Relaxed structures: P4/mmm CoPt(100) on Pnnm Zr2Se(100)

6 cells of CoPt(100) on 1 of Zr2Se(100), with [001] along [001]; the film is strained by −1.3% and −2.5% in the plane and +2.1% along its normal. The learned potential PET-MAD placed the film on the substrate, for up to three pairs of terminations. DFT then relaxed up to 6 Å on each side of the interface, with the rest of the substrate held and the rest of the film rigid, and the same atoms of each slab alone.

The interface (30 Co, 30 Pt, 12 Se and 24 Zr atoms), relaxed in r2SCAN+rVV10:
96
Lattice="3.618 0 0 0 15.8186 0 0 0 40.32" pbc="T T F"
Se 1.808 9.112 7.022
Se 1.808 5.479 7.822
Zr 3.617 10.943 7.893
Zr 3.617 7.495 8.378
Zr 3.613 14.637 8.81
Zr 1.808 1.27 9.166
Se 1.807 12.534 9.169
Zr 3.617 4 9.253
Zr 1.808 9.63 9.844
Zr 1.806 6.149 10.6
Se 1.808 3.28 11.165
Zr 3.614 11.91 11.211
Zr 1.809 14.559 11.246
Zr 0.001 1.218 11.691
Zr 3.614 8.29 12.079
Se 1.806 10.316 12.523
Zr 0 4.69 12.728
Se 0 14.555 13.303
Se 1.809 6.645 13.404
Zr 1.809 12.599 13.979
Se 0.001 2.414 14.119
Zr 1.81 0.403 14.433
Zr 1.804 9.252 15.036
Zr 1.811 4.111 15.255
Zr 3.616 6.766 15.699
Se 3.616 11.31 15.675
Zr 0.001 14.103 16.086
Zr 0.004 1.604 16.772
Se 0.002 4.375 17.236
Se 1.811 13.247 17.962
Zr 1.823 8.659 18.385
Se 1.814 1.052 18.634
Zr 0.01 6.189 19.318
Zr 0.008 11.4 19.259
Zr 0.005 14.839 19.429
Zr 0.007 3.084 19.632
Pt 1.817 10.011 20.8
Pt 1.817 4.719 20.906
Pt 1.818 7.414 20.86
Pt 1.817 12.66 20.957
Pt 1.816 2.006 21.209
Pt 1.815 15.239 21.309
Co 0.008 11.257 22.298
Co 0.008 6.098 22.352
Co 0.008 8.689 22.387
Co 0.008 3.399 22.479
Co 0.007 13.903 22.533
Co 0.007 0.722 22.651
Pt 1.817 4.737 23.735
Pt 1.817 7.355 23.731
Pt 1.817 9.975 23.725
Pt 1.816 12.58 23.761
Pt 1.816 2.095 23.858
Pt 1.816 15.232 23.925
Co 0.008 6.021 25.141
Co 0.008 8.655 25.135
Co 0.008 11.264 25.145
Co 0.008 0.763 25.2
Co 0.008 3.432 25.184
Co 0.008 13.873 25.186
Pt 1.817 2.059 26.51
Pt 1.817 4.695 26.51
Pt 1.817 7.332 26.51
Pt 1.817 9.968 26.51
Pt 1.817 12.604 26.51
Pt 1.817 15.241 26.51
Co 0.008 0.741 27.874
Co 0.008 3.377 27.874
Co 0.008 6.013 27.874
Co 0.008 8.65 27.874
Co 0.008 11.286 27.874
Co 0.008 13.923 27.874
Pt 1.817 2.059 29.239
Pt 1.817 4.695 29.239
Pt 1.817 7.332 29.239
Pt 1.817 9.968 29.239
Pt 1.817 12.604 29.239
Pt 1.817 15.241 29.239
Co 0.008 0.741 30.603
Co 0.008 3.377 30.603
Co 0.008 6.013 30.603
Co 0.008 8.65 30.603
Co 0.008 11.286 30.603
Co 0.008 13.923 30.603
Pt 1.817 2.059 31.967
Pt 1.817 4.695 31.967
Pt 1.817 7.332 31.967
Pt 1.817 9.968 31.967
Pt 1.817 12.604 31.967
Pt 1.817 15.241 31.967
Co 0.008 0.741 33.331
Co 0.008 3.377 33.331
Co 0.008 6.013 33.331
Co 0.008 8.65 33.331
Co 0.008 11.286 33.331
Co 0.008 13.923 33.331

The strained slab of P4/mmm CoPt(100) alone (30 Co and 30 Pt atoms), relaxed in r2SCAN+rVV10:
60
Lattice="3.618 0 0 0 15.8186 0 0 0 25.6" pbc="T T F"
Pt 1.82 2.046 6.763
Pt 1.82 4.682 6.763
Pt 1.82 7.319 6.763
Pt 1.82 9.955 6.763
Pt 1.82 12.591 6.763
Pt 1.82 15.228 6.763
Co 0.011 0.727 8.049
Co 0.011 3.364 8.049
Co 0.011 6 8.049
Co 0.011 8.636 8.049
Co 0.011 11.273 8.049
Co 0.011 13.909 8.049
Pt 1.82 2.045 9.437
Pt 1.82 4.681 9.437
Pt 1.82 7.318 9.437
Pt 1.82 9.954 9.437
Pt 1.82 12.591 9.437
Pt 1.82 15.227 9.437
Co 0.011 0.727 10.809
Co 0.011 3.364 10.809
Co 0.011 6 10.809
Co 0.011 8.637 10.809
Co 0.011 11.273 10.809
Co 0.011 13.91 10.809
Pt 1.82 2.046 12.118
Pt 1.82 4.682 12.118
Pt 1.82 7.319 12.118
Pt 1.82 9.955 12.118
Pt 1.82 12.591 12.118
Pt 1.82 15.228 12.118
Co 0.011 0.727 13.482
Co 0.011 3.364 13.482
Co 0.011 6 13.482
Co 0.011 8.637 13.482
Co 0.011 11.273 13.482
Co 0.011 13.91 13.482
Pt 1.82 2.046 14.846
Pt 1.82 4.682 14.846
Pt 1.82 7.319 14.846
Pt 1.82 9.955 14.846
Pt 1.82 12.591 14.846
Pt 1.82 15.228 14.846
Co 0.011 0.727 16.21
Co 0.011 3.364 16.21
Co 0.011 6 16.21
Co 0.011 8.637 16.21
Co 0.011 11.273 16.21
Co 0.011 13.91 16.21
Pt 1.82 2.046 17.575
Pt 1.82 4.682 17.575
Pt 1.82 7.319 17.575
Pt 1.82 9.955 17.575
Pt 1.82 12.591 17.575
Pt 1.82 15.228 17.575
Co 0.011 0.727 18.939
Co 0.011 3.364 18.939
Co 0.011 6 18.939
Co 0.011 8.637 18.939
Co 0.011 11.273 18.939
Co 0.011 13.91 18.939

The interface (30 Co, 30 Pt, 12 Se and 24 Zr atoms), relaxed in r2SCAN+rVV10:
96
Lattice="3.618 0 0 0 15.8186 0 0 0 40.32" pbc="T T F"
Se 1.808 9.112 7.201
Se 1.808 5.479 8.002
Zr 3.617 10.943 8.072
Zr 3.617 7.495 8.557
Zr 3.613 14.637 8.989
Zr 1.808 1.27 9.346
Se 1.807 12.534 9.348
Zr 3.617 4 9.433
Zr 1.808 9.63 10.023
Zr 1.806 6.149 10.779
Se 1.808 3.28 11.344
Zr 3.614 11.91 11.391
Zr 1.809 14.559 11.425
Zr 0.001 1.218 11.871
Zr 3.614 8.29 12.258
Se 1.806 10.316 12.702
Zr 0 4.69 12.908
Se 0 14.555 13.482
Se 1.809 6.645 13.584
Zr 1.809 12.599 14.158
Se 3.615 2.41 14.28
Zr 1.808 0.393 14.642
Zr 1.806 9.167 15.288
Zr 1.804 3.957 15.689
Se 3.617 11.243 15.703
Zr 3.615 6.585 15.823
Zr 3.617 14.052 16.242
Zr 3.612 1.569 16.859
Se 3.609 4.343 17.722
Zr 3.604 8.634 18.201
Se 3.599 12.693 18.485
Zr 1.796 6.141 18.982
Se 3.601 0.765 19.267
Zr 1.795 2.924 19.359
Zr 1.791 10.939 19.44
Zr 1.791 14.501 19.465
Co 3.602 7.365 20.645
Co 3.601 4.666 20.768
Co 3.6 9.788 20.825
Co 3.6 12.641 20.942
Co 3.601 2.064 21.151
Co 3.6 15.299 21.166
Pt 1.792 6.02 22.013
Pt 1.791 8.606 22.147
Pt 1.792 3.41 22.224
Pt 1.791 11.237 22.162
Pt 1.791 13.905 22.245
Pt 1.791 0.747 22.375
Co 3.6 7.269 23.508
Co 3.6 9.95 23.546
Co 3.6 2.101 23.641
Co 3.6 4.728 23.559
Co 3.6 12.552 23.595
Co 3.6 15.17 23.659
Pt 1.791 5.989 24.895
Pt 1.791 8.615 24.893
Pt 1.791 11.251 24.939
Pt 1.791 0.714 25.002
Pt 1.791 3.362 24.963
Pt 1.791 13.885 24.971
Co 3.6 2.029 26.286
Co 3.6 4.666 26.286
Co 3.6 7.302 26.286
Co 3.6 9.939 26.286
Co 3.6 12.575 26.286
Co 3.6 15.211 26.286
Pt 1.791 0.711 27.65
Pt 1.791 3.348 27.65
Pt 1.791 5.984 27.65
Pt 1.791 8.62 27.65
Pt 1.791 11.257 27.65
Pt 1.791 13.893 27.65
Co 3.6 2.029 29.014
Co 3.6 4.666 29.014
Co 3.6 7.302 29.014
Co 3.6 9.939 29.014
Co 3.6 12.575 29.014
Co 3.6 15.211 29.014
Pt 1.791 0.711 30.378
Pt 1.791 3.348 30.378
Pt 1.791 5.984 30.378
Pt 1.791 8.62 30.378
Pt 1.791 11.257 30.378
Pt 1.791 13.893 30.378
Co 3.6 2.029 31.742
Co 3.6 4.666 31.742
Co 3.6 7.302 31.742
Co 3.6 9.939 31.742
Co 3.6 12.575 31.742
Co 3.6 15.211 31.742
Pt 1.791 0.711 33.107
Pt 1.791 3.348 33.107
Pt 1.791 5.984 33.107
Pt 1.791 8.62 33.107
Pt 1.791 11.257 33.107
Pt 1.791 13.893 33.107

The strained slab of P4/mmm CoPt(100) alone (30 Co and 30 Pt atoms), relaxed in r2SCAN+rVV10:
60
Lattice="3.618 0 0 0 15.8186 0 0 0 25.6" pbc="T T F"
Co 3.599 2.02 6.91
Co 3.599 4.656 6.91
Co 3.599 7.293 6.91
Co 3.599 9.929 6.91
Co 3.599 12.566 6.91
Co 3.599 15.202 6.91
Pt 1.79 0.691 8.027
Pt 1.79 3.327 8.027
Pt 1.79 5.964 8.027
Pt 1.79 8.6 8.027
Pt 1.79 11.237 8.027
Pt 1.79 13.873 8.027
Co 3.599 2.015 9.453
Co 3.599 4.652 9.453
Co 3.599 7.288 9.453
Co 3.599 9.924 9.453
Co 3.599 12.561 9.453
Co 3.599 15.197 9.453
Pt 1.79 0.694 10.793
Pt 1.79 3.331 10.793
Pt 1.79 5.967 10.793
Pt 1.79 8.604 10.793
Pt 1.79 11.24 10.793
Pt 1.79 13.877 10.793
Co 3.599 2.014 12.118
Co 3.599 4.65 12.118
Co 3.599 7.287 12.118
Co 3.599 9.923 12.118
Co 3.599 12.56 12.118
Co 3.599 15.196 12.118
Pt 1.79 0.696 13.482
Pt 1.79 3.332 13.482
Pt 1.79 5.969 13.482
Pt 1.79 8.605 13.482
Pt 1.79 11.241 13.482
Pt 1.79 13.878 13.482
Co 3.599 2.014 14.846
Co 3.599 4.65 14.846
Co 3.599 7.287 14.846
Co 3.599 9.923 14.846
Co 3.599 12.56 14.846
Co 3.599 15.196 14.846
Pt 1.79 0.696 16.21
Pt 1.79 3.332 16.21
Pt 1.79 5.969 16.21
Pt 1.79 8.605 16.21
Pt 1.79 11.241 16.21
Pt 1.79 13.878 16.21
Co 3.599 2.014 17.575
Co 3.599 4.65 17.575
Co 3.599 7.287 17.575
Co 3.599 9.923 17.575
Co 3.599 12.56 17.575
Co 3.599 15.196 17.575
Pt 1.79 0.696 18.939
Pt 1.79 3.332 18.939
Pt 1.79 5.969 18.939
Pt 1.79 8.605 18.939
Pt 1.79 11.241 18.939
Pt 1.79 13.878 18.939
